Relaxed structures from a DFT study of SiBr adsorbed on W(110)

They can include metastable forms and reference structures, such as a clean host or a free molecule. Learned potentials proposed many of the starting structures, and made any amorphous part.

A slab (BrSiW64), relaxed in rev-vdW-DF2 with the first 32 atoms held:
66
Lattice="10.9878 0 0 -3.6626 10.3594 0 0 0 25" pbc="T T F"
W 0 0 6
W 2.747 0 6
W 5.494 0 6
W 8.241 0 6
W -0.916 2.59 6
W 1.831 2.59 6
W 4.578 2.59 6
W 7.325 2.59 6
W -1.831 5.18 6
W 0.916 5.18 6
W 3.663 5.18 6
W 6.41 5.18 6
W -2.747 7.769 6
W 0 7.769 6
W 2.747 7.769 6
W 5.494 7.769 6
W 0.916 1.295 8.243
W 3.663 1.295 8.243
W 6.41 1.295 8.243
W 9.156 1.295 8.243
W 0 3.885 8.243
W 2.747 3.885 8.243
W 5.494 3.885 8.243
W 8.241 3.885 8.243
W -0.916 6.475 8.243
W 1.831 6.475 8.243
W 4.578 6.475 8.243
W 7.325 6.475 8.243
W -1.831 9.064 8.243
W 0.916 9.064 8.243
W 3.663 9.064 8.243
W 6.41 9.064 8.243
W 0.016 0.022 10.454
W 8.247 0 10.497
W -0.92 2.599 10.489
W 1.832 2.59 10.488
W 4.583 2.58 10.489
W 7.325 2.59 10.489
W 0.906 5.181 10.489
W 3.647 5.157 10.454
W 6.405 5.18 10.497
W 9.141 5.191 10.498
W -2.748 7.774 10.497
W 0 7.769 10.489
W 2.749 7.764 10.497
W 5.494 7.769 10.49
W 1.847 10.348 10.498
W -0.905 10.358 10.489
W 0.916 1.295 12.636
W 2.747 3.885 12.636
W 3.668 1.292 12.656
W 6.423 1.276 12.659
W 9.148 1.314 12.658
W -0.004 3.888 12.656
W 5.503 3.866 12.657
W 8.228 3.904 12.66
W 4.526 6.4 12.655
W -0.937 6.481 12.66
W 1.811 6.477 12.658
W 7.298 6.494 12.737
W 3.691 9.045 12.737
W -1.81 9.062 12.657
W 0.938 9.059 12.659
W 6.463 9.139 12.654
Si 5.494 7.77 14.456
Br 5.492 7.771 16.691
